Relaxed structures from a DFT study of B on Ga's site next to F on N's site in GaN (P63mc)

They can include metastable forms and reference structures, such as a clean host or a free molecule. Learned potentials proposed many of the starting structures, and made any amorphous part.

A periodic cell (BFGa77N77, charge +2), relaxed in HSE06:
156
Lattice="11.1469 -2.7582 5.178 -1.5924 -8.2745 10.356 6.3697 -5.5163 -10.356" pbc="T T T"
N 7.942 -6.428 -8.396
Ga 6.346 -7.352 -7.773
N 12.74 -7.361 -5.856
N 6.354 -7.357 -5.812
N 9.557 -7.358 -5.815
N 4.776 -4.606 -5.82
Ga 6.36 -9.198 -5.182
Ga 7.958 -6.461 -5.213
Ga 4.769 -6.433 -5.161
Ga 11.154 -6.437 -5.196
N 6.368 -9.194 -3.225
N 9.561 -9.208 -3.238
N 12.74 -9.197 -3.239
N 15.903 -9.2 -3.249
N 7.974 -6.462 -3.229
N 4.788 -6.395 -3.184
N 11.159 -6.444 -3.237
N 3.214 -3.679 -3.193
N 6.392 -3.693 -3.23
Ga 7.992 -4.616 -2.851
Ga 4.772 -10.11 -2.592
Ga 7.965 -10.12 -2.597
Ga 11.154 -10.124 -2.598
Ga 14.325 -10.12 -2.587
Ga 6.363 -7.361 -2.602
Ga 9.582 -7.378 -2.613
Ga 12.754 -7.362 -2.593
Ga 15.915 -7.361 -2.604
Ga 4.819 -4.557 -2.528
N 9.589 -7.379 -0.652
F 8.181 -4.726 -0.722
N 11.178 -4.617 -0.651
N 6.362 -12.861 -0.636
N 4.775 -10.103 -0.64
N 7.967 -10.113 -0.639
N 11.164 -10.137 -0.643
N 14.331 -10.132 -0.629
N 12.757 -7.363 -0.634
N 3.237 -7.287 -0.623
N 6.375 -7.331 -0.645
N 3.151 -1.82 -0.631
N 4.978 -4.396 -0.504
Ga 7.96 -11.957 0
Ga 11.153 -11.973 0.003
Ga 14.312 -11.977 0.002
Ga 4.77 -11.944 0.003
Ga 3.2 -9.157 0.001
Ga 6.361 -9.212 -0.003
Ga 9.58 -9.237 -0.001
Ga 12.747 -9.205 0.004
Ga 7.992 -6.654 0.044
Ga 11.176 -6.453 0.005
Ga 4.829 -6.357 0.036
Ga 14.347 -6.444 0.015
Ga 3.162 -3.632 0.025
Ga 1.56 -0.9 0.007
B 5.926 -3.42 0.179
N 6.272 -3.619 1.654
N 6.37 -9.184 1.946
N 7.956 -6.423 1.926
N 9.535 -3.676 1.924
N 9.53 -14.694 1.957
N 4.772 -11.947 1.957
N 7.958 -11.943 1.956
N 11.147 -11.946 1.952
N 14.332 -11.94 1.956
N 3.19 -9.182 1.952
N 9.556 -9.184 1.95
N 12.745 -9.189 1.956
N 1.592 -6.43 1.958
N 4.782 -6.424 1.966
N 11.156 -6.434 1.951
N 3.159 -3.665 1.959
Ga 7.906 -4.566 2.478
Ga 6.365 -12.864 2.589
Ga 9.554 -12.855 2.588
Ga 12.74 -12.857 2.59
Ga 4.775 -10.107 2.586
Ga 7.961 -10.103 2.588
Ga 11.153 -10.107 2.592
Ga 14.34 -10.097 2.599
Ga 3.179 -7.352 2.597
Ga 6.356 -7.361 2.605
Ga 9.571 -7.35 2.598
Ga 12.755 -7.356 2.591
Ga 1.573 -4.596 2.596
Ga 4.753 -4.584 2.554
Ga 11.147 -4.605 2.598
Ga 3.163 -1.827 2.595
Ga 6.349 -1.819 2.551
N 7.926 -4.581 4.445
N 14.329 -15.625 4.535
N 9.572 -12.867 4.54
N 12.757 -12.849 4.54
N 1.614 -10.122 4.549
N 4.781 -10.113 4.543
N 7.963 -10.101 4.547
N 11.16 -10.098 4.544
N 6.37 -7.364 4.547
N 9.556 -7.342 4.538
N 12.766 -7.343 4.544
N 1.585 -4.598 4.545
N 4.786 -4.588 4.502
N 11.128 -4.591 4.537
N 6.378 -12.873 4.561
N 3.185 -7.358 4.551
Ga 4.765 -11.95 5.143
Ga 7.989 -11.94 5.144
Ga 12.737 -14.697 5.163
Ga 11.163 -11.94 5.176
Ga 3.199 -9.196 5.196
Ga 6.362 -9.202 5.198
Ga 9.561 -9.184 5.176
Ga 12.753 -9.182 5.187
Ga 1.591 -6.437 5.179
Ga 4.778 -6.43 5.168
Ga 7.953 -6.419 5.155
Ga 11.15 -6.428 5.18
Ga 3.186 -3.686 5.163
Ga 6.364 -3.671 5.168
Ga 9.524 -3.677 5.15
N 12.738 -14.707 7.117
N 7.99 -11.953 7.127
N 11.159 -11.949 7.13
N 9.549 -9.194 7.13
N 1.592 -6.445 7.133
N 4.776 -6.443 7.122
N 7.946 -6.438 7.115
N 11.136 -6.433 7.128
N 3.198 -9.218 7.165
N 6.337 -9.227 7.173
Ga 9.587 -12.885 7.746
Ga 12.753 -12.872 7.764
Ga 4.76 -10.171 7.827
Ga 1.58 -10.107 7.774
Ga 7.962 -10.107 7.753
Ga 11.148 -10.11 7.764
Ga -0.005 -7.352 7.767
Ga 3.188 -7.362 7.763
Ga 6.359 -7.369 7.767
Ga 9.542 -7.35 7.755
N 7.94 -10.131 9.709
N 11.139 -10.117 9.719
N 3.193 -7.38 9.72
N 6.346 -7.431 9.726
N 9.541 -7.357 9.711
N 4.702 -10.386 9.851
Ga 11.189 -11.952 10.353
Ga 8.16 -11.87 10.397
Ga 6.326 -9.275 10.386
Ga 3.133 -9.194 10.377
Ga 9.559 -9.177 10.351
N 11.135 -11.952 12.305
N 6.361 -9.193 12.316
N 9.545 -9.195 12.301
Ga 7.956 -10.095 12.954

A periodic cell (BFGa77N77), relaxed in HSE06:
156
Lattice="11.1469 -2.7582 5.178 -1.5924 -8.2745 10.356 6.3697 -5.5163 -10.356" pbc="T T T"
N 7.965 -6.453 -8.427
Ga 6.365 -7.368 -7.785
N 6.366 -7.359 -5.834
N 9.554 -7.352 -5.835
N 12.737 -7.342 -5.79
N 4.775 -4.597 -5.835
Ga 7.959 -6.408 -5.256
Ga 6.366 -9.192 -5.185
Ga 9.542 -9.179 -5.17
Ga 4.779 -6.435 -5.193
Ga 11.137 -6.427 -5.181
N 7.962 -6.177 -3.324
N 6.593 -3.806 -3.325
N 12.729 -9.185 -3.211
N 15.921 -9.195 -3.223
N 6.397 -9.128 -3.226
N 9.528 -9.122 -3.215
N 4.792 -6.43 -3.238
N 11.13 -6.426 -3.227
N 3.262 -3.693 -3.224
B 7.96 -4.596 -2.991
Ga 4.8 -10.077 -2.602
Ga 7.966 -10.096 -2.596
Ga 11.124 -10.083 -2.587
Ga 14.325 -10.115 -2.591
Ga 15.918 -7.351 -2.608
Ga 6.427 -7.253 -2.609
Ga 9.497 -7.25 -2.601
Ga 12.721 -7.343 -2.583
Ga 4.898 -4.602 -2.608
F 7.956 -4.599 -1.567
N 6.376 -12.872 -0.646
N 4.793 -10.083 -0.647
N 7.967 -10.101 -0.646
N 11.134 -10.095 -0.635
N 14.327 -10.114 -0.636
N 3.205 -7.341 -0.637
N 6.426 -7.289 -0.641
N 9.509 -7.291 -0.634
N 12.728 -7.342 -0.627
N 4.864 -4.584 -0.639
N 11.068 -4.581 -0.633
N 3.204 -1.849 -0.647
Ga 14.328 -11.956 -0.003
Ga 4.786 -11.93 -0.02
Ga 7.977 -11.949 -0.029
Ga 11.146 -11.946 -0.01
Ga 3.186 -9.183 -0.007
Ga 6.389 -9.152 -0.018
Ga 9.542 -9.155 -0.011
Ga 12.736 -9.188 -0.002
Ga 4.803 -6.422 0
Ga 11.131 -6.422 0.005
Ga 14.338 -6.437 -0.004
Ga 3.232 -3.687 -0.012
Ga 1.61 -0.929 -0.015
Ga 7.968 -6.324 0.118
Ga 6.47 -3.731 0.116
Ga 9.457 -3.732 0.119
N 9.564 -14.714 1.938
N 4.767 -11.942 1.924
N 7.973 -11.943 1.918
N 11.152 -11.946 1.943
N 3.156 -9.195 1.948
N 6.363 -9.182 1.938
N 9.56 -9.183 1.945
N 3.187 -3.691 1.946
N 14.338 -11.942 1.951
N 12.751 -9.192 1.952
N 1.575 -6.449 1.955
N 4.776 -6.436 1.961
N 11.172 -6.438 1.964
N 7.971 -6.45 2.06
N 6.358 -3.671 2.057
N 9.579 -3.664 2.059
Ga 6.37 -12.872 2.508
Ga 9.557 -12.87 2.563
Ga 12.744 -12.863 2.585
Ga 4.766 -10.107 2.565
Ga 7.961 -10.105 2.564
Ga 11.151 -10.108 2.583
Ga 14.35 -10.102 2.585
Ga 3.176 -7.359 2.589
Ga 6.361 -7.361 2.621
Ga 9.58 -7.363 2.624
Ga 12.783 -7.355 2.586
Ga 1.59 -4.606 2.589
Ga 4.764 -4.603 2.625
Ga 7.968 -4.593 2.647
Ga 11.171 -4.604 2.619
Ga 3.192 -1.845 2.568
Ga 6.371 -1.822 2.619
N 6.367 -12.872 4.425
N 9.549 -12.87 4.517
N 12.736 -12.86 4.542
N 1.567 -10.112 4.541
N 4.771 -10.115 4.517
N 7.956 -10.113 4.519
N 11.149 -10.112 4.54
N 3.18 -7.363 4.546
N 12.772 -7.356 4.541
N 1.59 -4.601 4.544
N 14.333 -15.612 4.561
N 6.361 -7.359 4.569
N 9.569 -7.367 4.573
N 4.763 -4.597 4.574
N 7.962 -4.596 4.592
N 11.159 -4.608 4.564
Ga 4.8 -11.968 5.1
Ga 7.932 -11.967 5.102
Ga 12.737 -14.697 5.189
Ga 11.131 -11.952 5.174
Ga 3.18 -9.208 5.17
Ga 6.362 -9.203 5.174
Ga 9.546 -9.212 5.185
Ga 12.746 -9.196 5.176
Ga 1.586 -6.442 5.177
Ga 4.768 -6.437 5.196
Ga 7.965 -6.443 5.193
Ga 11.167 -6.449 5.19
Ga 6.363 -3.671 5.194
Ga 9.564 -3.672 5.183
N 7.735 -12.08 7.036
N 12.724 -14.705 7.137
N 11.069 -11.967 7.134
N 9.502 -9.255 7.142
N 3.234 -9.246 7.129
N 6.365 -9.205 7.127
N 11.134 -6.463 7.14
N 1.606 -6.436 7.133
N 4.77 -6.422 7.145
N 7.956 -6.446 7.145
Ga 4.837 -10.212 7.749
Ga 9.434 -12.873 7.755
Ga 12.697 -12.868 7.765
Ga 7.896 -10.212 7.757
Ga 1.618 -10.126 7.757
Ga 11.122 -10.128 7.769
Ga 0.006 -7.355 7.757
Ga 3.201 -7.383 7.76
Ga 6.362 -7.365 7.77
Ga 9.534 -7.392 7.77
N 4.808 -10.188 9.716
N 7.937 -10.186 9.724
N 11.137 -10.12 9.722
N 3.199 -7.377 9.71
N 6.367 -7.369 9.723
N 9.547 -7.375 9.725
Ga 11.108 -11.959 10.349
Ga 3.215 -9.225 10.338
Ga 6.369 -9.215 10.355
Ga 9.532 -9.223 10.351
N 11.162 -11.962 12.307
N 6.373 -9.191 12.314
N 9.564 -9.175 12.308
Ga 7.972 -10.088 12.972

A periodic cell (BFGa77N77, charge +2), relaxed in DD-r2SCAN (18.4% exact exchange):
156
Lattice="11.0986 -2.7462 5.1569 -1.5855 -8.2385 10.3138 6.342 -5.4924 -10.3138" pbc="T T T"
N 7.909 -6.402 -8.36
Ga 6.32 -7.322 -7.739
N 6.327 -7.327 -5.786
N 9.516 -7.328 -5.79
N 12.686 -7.33 -5.831
N 4.756 -4.588 -5.795
Ga 6.333 -9.16 -5.159
Ga 7.924 -6.434 -5.188
Ga 11.106 -6.411 -5.172
Ga 4.748 -6.407 -5.138
N 6.341 -9.156 -3.211
N 9.52 -9.169 -3.223
N 12.685 -9.159 -3.224
N 15.835 -9.161 -3.234
N 4.767 -6.369 -3.17
N 7.94 -6.435 -3.213
N 11.111 -6.417 -3.223
N 3.201 -3.665 -3.179
N 6.365 -3.678 -3.214
Ga 7.957 -4.597 -2.829
Ga 4.752 -10.068 -2.58
Ga 7.93 -10.077 -2.585
Ga 11.106 -10.082 -2.585
Ga 14.263 -10.078 -2.574
Ga 6.336 -7.331 -2.59
Ga 9.541 -7.347 -2.6
Ga 12.699 -7.331 -2.58
Ga 15.847 -7.33 -2.591
Ga 4.798 -4.54 -2.517
F 8.143 -4.705 -0.719
N 6.335 -12.806 -0.633
N 4.755 -10.06 -0.636
N 7.933 -10.07 -0.635
N 11.116 -10.093 -0.639
N 14.27 -10.09 -0.626
N 3.223 -7.258 -0.62
N 6.348 -7.3 -0.642
N 9.547 -7.346 -0.648
N 12.702 -7.333 -0.63
N 11.128 -4.598 -0.647
N 3.139 -1.814 -0.627
N 4.956 -4.382 -0.503
Ga 4.75 -11.894 0.005
Ga 7.926 -11.906 0.002
Ga 11.105 -11.922 0.005
Ga 14.25 -11.927 0.004
Ga 6.335 -9.172 -0.002
Ga 9.539 -9.197 0.001
Ga 12.692 -9.167 0.005
Ga 3.187 -9.119 0.002
Ga 7.956 -6.621 0.044
Ga 11.128 -6.427 0.006
Ga 14.285 -6.417 0.017
Ga 4.808 -6.332 0.037
Ga 3.148 -3.619 0.025
Ga 1.554 -0.898 0.009
B 5.904 -3.409 0.178
N 6.249 -3.607 1.652
N 9.49 -14.632 1.95
N 7.924 -11.893 1.95
N 11.099 -11.895 1.946
N 14.27 -11.89 1.949
N 12.69 -9.151 1.949
N 3.177 -9.144 1.945
N 6.343 -9.145 1.94
N 9.514 -9.145 1.944
N 7.922 -6.396 1.919
N 11.108 -6.408 1.945
N 9.494 -3.662 1.916
N 4.752 -11.897 1.951
N 1.586 -6.404 1.951
N 4.761 -6.397 1.959
N 3.148 -3.651 1.952
Ga 4.733 -4.567 2.547
Ga 7.871 -4.547 2.471
Ga 6.323 -1.812 2.544
Ga 6.338 -12.809 2.581
Ga 9.513 -12.801 2.58
Ga 12.685 -12.803 2.581
Ga 4.755 -10.064 2.578
Ga 7.927 -10.061 2.58
Ga 11.105 -10.064 2.583
Ga 14.278 -10.055 2.59
Ga 3.166 -7.321 2.588
Ga 6.33 -7.33 2.596
Ga 9.53 -7.319 2.589
Ga 12.7 -7.326 2.582
Ga 1.568 -4.577 2.587
Ga 11.098 -4.587 2.589
Ga 3.15 -1.821 2.586
N 7.892 -4.563 4.429
N 14.267 -15.559 4.518
N 6.35 -12.819 4.544
N 9.53 -12.813 4.523
N 12.702 -12.795 4.523
N 1.606 -10.08 4.532
N 4.76 -10.071 4.526
N 7.929 -10.059 4.53
N 11.112 -10.056 4.527
N 3.172 -7.328 4.534
N 6.343 -7.333 4.529
N 9.515 -7.312 4.521
N 12.711 -7.313 4.527
N 1.579 -4.58 4.528
N 4.766 -4.569 4.486
N 11.08 -4.573 4.52
Ga 12.683 -14.635 5.144
Ga 4.745 -11.899 5.126
Ga 7.954 -11.89 5.126
Ga 4.758 -6.404 5.149
Ga 7.92 -6.393 5.136
Ga 3.172 -3.671 5.145
Ga 6.337 -3.656 5.149
Ga 9.483 -3.663 5.132
Ga 11.115 -11.89 5.157
Ga 3.186 -9.158 5.176
Ga 6.335 -9.163 5.179
Ga 9.52 -9.146 5.157
Ga 12.698 -9.144 5.167
Ga 1.584 -6.411 5.16
Ga 11.102 -6.402 5.161
N 12.683 -14.644 7.09
N 7.954 -11.903 7.101
N 11.111 -11.899 7.103
N 3.185 -9.179 7.137
N 6.311 -9.188 7.144
N 9.508 -9.156 7.102
N 1.585 -6.419 7.105
N 4.756 -6.416 7.094
N 7.912 -6.412 7.087
N 11.089 -6.407 7.101
Ga 9.545 -12.831 7.716
Ga 12.698 -12.817 7.735
Ga 1.573 -10.064 7.744
Ga 7.928 -10.065 7.723
Ga 11.1 -10.068 7.734
Ga -0.005 -7.322 7.737
Ga 3.175 -7.331 7.733
Ga 6.332 -7.338 7.736
Ga 9.502 -7.32 7.726
Ga 4.74 -10.127 7.796
N 7.905 -10.089 9.67
N 11.09 -10.075 9.681
N 6.318 -7.399 9.687
N 3.18 -7.349 9.682
N 9.5 -7.327 9.673
N 4.684 -10.339 9.81
Ga 11.139 -11.902 10.313
Ga 3.121 -9.155 10.336
Ga 6.3 -9.235 10.345
Ga 9.518 -9.139 10.311
Ga 8.119 -11.822 10.355
N 11.087 -11.902 12.256
N 6.334 -9.155 12.266
N 9.504 -9.156 12.252
Ga 7.922 -10.054 12.902

A periodic cell (BFGa77N77), relaxed in DD-r2SCAN (18.4% exact exchange):
156
Lattice="11.0986 -2.7462 5.1569 -1.5855 -8.2385 10.3138 6.342 -5.4924 -10.3138" pbc="T T T"
N 7.93 -6.426 -8.392
Ga 6.337 -7.337 -7.752
N 6.338 -7.329 -5.81
N 9.513 -7.322 -5.811
N 12.681 -7.311 -5.766
N 4.753 -4.578 -5.811
Ga 6.337 -9.154 -5.163
Ga 4.757 -6.408 -5.17
Ga 7.924 -6.383 -5.235
Ga 11.088 -6.4 -5.158
Ga 9.5 -9.14 -5.148
N 7.927 -6.156 -3.31
N 6.56 -3.788 -3.311
N 15.852 -9.156 -3.209
N 6.369 -9.089 -3.212
N 9.487 -9.083 -3.201
N 12.673 -9.145 -3.196
N 4.771 -6.402 -3.223
N 11.081 -6.399 -3.213
N 3.247 -3.678 -3.21
B 7.925 -4.577 -2.981
Ga 7.931 -10.053 -2.584
Ga 14.262 -10.072 -2.579
Ga 4.778 -10.035 -2.59
Ga 11.075 -10.04 -2.576
Ga 12.665 -7.312 -2.571
Ga 15.848 -7.32 -2.596
Ga 6.399 -7.223 -2.597
Ga 9.455 -7.22 -2.588
Ga 4.876 -4.583 -2.595
F 7.921 -4.58 -1.559
N 6.348 -12.817 -0.643
N 7.932 -10.058 -0.642
N 11.084 -10.051 -0.631
N 14.264 -10.071 -0.632
N 4.773 -10.039 -0.644
N 3.191 -7.31 -0.633
N 6.4 -7.255 -0.637
N 9.465 -7.258 -0.63
N 12.672 -7.311 -0.624
N 4.846 -4.565 -0.635
N 11.016 -4.562 -0.629
N 3.19 -1.842 -0.644
Ga 4.766 -11.879 -0.019
Ga 7.943 -11.898 -0.028
Ga 11.097 -11.895 -0.009
Ga 14.265 -11.905 -0.002
Ga 3.172 -9.144 -0.006
Ga 6.362 -9.111 -0.017
Ga 9.499 -9.114 -0.01
Ga 12.68 -9.149 0
Ga 4.781 -6.396 0.001
Ga 11.082 -6.395 0.006
Ga 14.275 -6.41 -0.002
Ga 3.22 -3.672 -0.011
Ga 1.603 -0.926 -0.014
Ga 7.933 -6.288 0.118
Ga 6.449 -3.72 0.116
Ga 9.408 -3.721 0.12
N 9.523 -14.651 1.93
N 4.746 -11.891 1.917
N 7.938 -11.892 1.911
N 11.104 -11.895 1.936
N 14.275 -11.891 1.943
N 3.142 -9.156 1.941
N 12.695 -9.153 1.945
N 6.335 -9.142 1.93
N 9.519 -9.144 1.938
N 1.567 -6.422 1.948
N 3.173 -3.676 1.938
N 4.755 -6.409 1.953
N 11.123 -6.41 1.956
N 7.937 -6.422 2.053
N 6.331 -3.656 2.05
N 9.537 -3.649 2.052
Ga 6.342 -12.817 2.499
Ga 9.516 -12.816 2.553
Ga 12.688 -12.808 2.576
Ga 4.745 -10.063 2.555
Ga 7.926 -10.061 2.554
Ga 11.103 -10.065 2.573
Ga 14.287 -10.059 2.576
Ga 3.162 -7.327 2.58
Ga 6.333 -7.329 2.611
Ga 9.538 -7.331 2.615
Ga 12.727 -7.324 2.577
Ga 1.583 -4.587 2.58
Ga 4.743 -4.584 2.615
Ga 7.933 -4.574 2.64
Ga 11.122 -4.585 2.61
Ga 3.179 -1.838 2.558
Ga 6.343 -1.816 2.609
N 6.338 -12.818 4.408
N 14.271 -15.545 4.544
N 9.507 -12.815 4.499
N 12.681 -12.805 4.525
N 1.558 -10.069 4.524
N 4.749 -10.071 4.499
N 7.92 -10.07 4.501
N 11.1 -10.069 4.523
N 3.166 -7.331 4.529
N 12.717 -7.324 4.524
N 1.583 -4.582 4.527
N 11.11 -4.589 4.546
N 6.333 -7.327 4.551
N 9.527 -7.336 4.555
N 4.742 -4.578 4.556
N 7.927 -4.577 4.576
Ga 4.777 -11.916 5.079
Ga 7.898 -11.915 5.08
Ga 12.681 -14.634 5.17
Ga 11.082 -11.902 5.155
Ga 3.165 -9.168 5.15
Ga 6.334 -9.164 5.154
Ga 9.504 -9.173 5.166
Ga 12.691 -9.157 5.156
Ga 1.578 -6.415 5.157
Ga 4.746 -6.41 5.176
Ga 7.931 -6.416 5.173
Ga 11.119 -6.422 5.17
Ga 6.335 -3.656 5.174
Ga 9.522 -3.657 5.164
N 7.705 -12.026 7.007
N 12.668 -14.642 7.109
N 11.021 -11.916 7.106
N 3.219 -9.207 7.1
N 6.337 -9.166 7.099
N 9.46 -9.215 7.114
N 1.599 -6.409 7.104
N 4.749 -6.395 7.117
N 7.921 -6.419 7.117
N 11.086 -6.436 7.112
Ga 9.393 -12.818 7.725
Ga 12.641 -12.813 7.735
Ga 4.815 -10.168 7.719
Ga 7.861 -10.168 7.727
Ga 1.61 -10.083 7.726
Ga 11.074 -10.085 7.738
Ga 3.187 -7.353 7.73
Ga 9.492 -7.361 7.74
Ga 0.006 -7.324 7.727
Ga 6.333 -7.334 7.739
N 4.789 -10.148 9.677
N 7.9 -10.146 9.686
N 11.087 -10.077 9.683
N 3.185 -7.347 9.672
N 6.338 -7.338 9.684
N 9.504 -7.345 9.687
Ga 11.057 -11.909 10.308
Ga 3.202 -9.188 10.297
Ga 6.341 -9.175 10.314
Ga 9.488 -9.186 10.31
N 11.113 -11.911 12.257
N 6.345 -9.152 12.264
N 9.522 -9.136 12.259
Ga 7.937 -10.045 12.92

A periodic cell (BFGa77N77, charge +2), relaxed in r2SCAN:
156
Lattice="11.1433 -2.7573 5.1844 -1.5919 -8.2718 10.3687 6.3676 -5.5145 -10.3687" pbc="T T T"
N 7.941 -6.428 -8.406
Ga 6.345 -7.351 -7.78
N 12.737 -7.359 -5.862
N 6.352 -7.356 -5.818
N 9.554 -7.357 -5.822
N 4.775 -4.606 -5.827
Ga 6.358 -9.197 -5.186
Ga 7.956 -6.459 -5.215
Ga 4.767 -6.433 -5.165
Ga 11.151 -6.437 -5.199
N 15.899 -9.198 -3.252
N 6.366 -9.193 -3.229
N 9.558 -9.206 -3.241
N 12.737 -9.196 -3.242
N 7.972 -6.462 -3.232
N 4.786 -6.395 -3.188
N 11.156 -6.443 -3.241
N 3.214 -3.68 -3.197
N 6.39 -3.693 -3.233
Ga 7.989 -4.615 -2.842
Ga 4.771 -10.108 -2.593
Ga 7.962 -10.118 -2.598
Ga 11.151 -10.122 -2.599
Ga 14.321 -10.118 -2.588
Ga 6.361 -7.36 -2.603
Ga 9.58 -7.377 -2.613
Ga 12.75 -7.361 -2.594
Ga 15.911 -7.36 -2.604
Ga 4.818 -4.558 -2.528
N 9.586 -7.376 -0.653
F 8.169 -4.721 -0.723
N 11.174 -4.617 -0.651
N 6.36 -12.858 -0.637
N 4.774 -10.101 -0.641
N 7.965 -10.111 -0.64
N 11.161 -10.134 -0.643
N 14.327 -10.131 -0.63
N 12.753 -7.362 -0.635
N 3.236 -7.287 -0.624
N 6.372 -7.33 -0.646
N 3.152 -1.821 -0.631
N 4.979 -4.399 -0.506
Ga 7.958 -11.955 0.003
Ga 11.15 -11.97 0.006
Ga 14.308 -11.975 0.005
Ga 4.769 -11.942 0.006
Ga 3.2 -9.156 0.004
Ga 6.36 -9.21 0
Ga 9.577 -9.234 0.002
Ga 12.744 -9.204 0.006
Ga 7.988 -6.65 0.045
Ga 11.173 -6.453 0.008
Ga 4.827 -6.357 0.039
Ga 14.343 -6.443 0.018
Ga 3.162 -3.634 0.027
Ga 1.56 -0.902 0.01
B 5.929 -3.424 0.178
N 6.273 -3.62 1.657
N 6.369 -9.183 1.95
N 7.954 -6.422 1.93
N 9.533 -3.676 1.927
N 9.528 -14.691 1.96
N 4.771 -11.945 1.96
N 7.956 -11.941 1.959
N 11.144 -11.943 1.955
N 14.328 -11.937 1.958
N 3.19 -9.181 1.955
N 9.553 -9.182 1.953
N 12.741 -9.188 1.959
N 1.592 -6.43 1.961
N 4.78 -6.424 1.97
N 11.153 -6.434 1.954
N 3.16 -3.666 1.962
Ga 7.902 -4.565 2.482
Ga 6.363 -12.861 2.595
Ga 9.552 -12.852 2.595
Ga 12.737 -12.854 2.596
Ga 4.774 -10.105 2.593
Ga 7.959 -10.101 2.595
Ga 11.15 -10.105 2.598
Ga 14.335 -10.096 2.605
Ga 3.179 -7.351 2.603
Ga 6.355 -7.36 2.611
Ga 12.752 -7.356 2.597
Ga 9.569 -7.349 2.604
Ga 1.574 -4.596 2.602
Ga 4.753 -4.585 2.561
Ga 11.144 -4.606 2.604
Ga 3.163 -1.828 2.601
Ga 6.349 -1.82 2.558
N 14.325 -15.621 4.541
N 9.569 -12.865 4.547
N 12.753 -12.846 4.546
N 4.779 -10.112 4.549
N 9.554 -7.341 4.544
N 4.785 -4.587 4.509
N 7.924 -4.581 4.45
N 11.125 -4.591 4.543
N 6.376 -12.87 4.565
N 1.613 -10.12 4.555
N 7.961 -10.1 4.553
N 11.157 -10.097 4.55
N 3.184 -7.358 4.557
N 6.368 -7.363 4.552
N 12.762 -7.343 4.55
N 1.585 -4.599 4.551
Ga 12.734 -14.694 5.172
Ga 4.765 -11.948 5.154
Ga 7.986 -11.939 5.154
Ga 11.159 -11.937 5.186
Ga 3.198 -9.195 5.205
Ga 6.36 -9.201 5.207
Ga 9.559 -9.183 5.185
Ga 12.75 -9.181 5.196
Ga 1.591 -6.437 5.189
Ga 4.777 -6.43 5.177
Ga 7.951 -6.419 5.164
Ga 11.147 -6.428 5.189
Ga 3.185 -3.686 5.173
Ga 6.363 -3.671 5.176
Ga 9.521 -3.678 5.159
N 12.734 -14.703 7.126
N 7.987 -11.95 7.137
N 11.156 -11.947 7.14
N 9.546 -9.193 7.139
N 1.591 -6.445 7.142
N 4.775 -6.442 7.131
N 7.944 -6.437 7.123
N 11.134 -6.433 7.138
N 3.198 -9.216 7.174
N 6.336 -9.224 7.181
Ga 9.584 -12.883 7.758
Ga 12.749 -12.869 7.777
Ga 4.759 -10.168 7.84
Ga 1.58 -10.105 7.787
Ga 7.959 -10.105 7.765
Ga 11.144 -10.109 7.776
Ga -0.004 -7.351 7.779
Ga 3.188 -7.361 7.775
Ga 6.358 -7.367 7.779
Ga 9.54 -7.349 7.767
N 7.937 -10.129 9.721
N 11.135 -10.115 9.732
N 3.193 -7.378 9.732
N 6.344 -7.429 9.737
N 9.539 -7.357 9.723
N 4.703 -10.384 9.862
Ga 8.154 -11.869 10.412
Ga 11.184 -11.95 10.369
Ga 6.324 -9.273 10.401
Ga 3.134 -9.192 10.392
Ga 9.556 -9.176 10.367
N 11.132 -11.95 12.32
N 6.36 -9.191 12.331
N 9.543 -9.193 12.317
Ga 7.954 -10.093 12.972
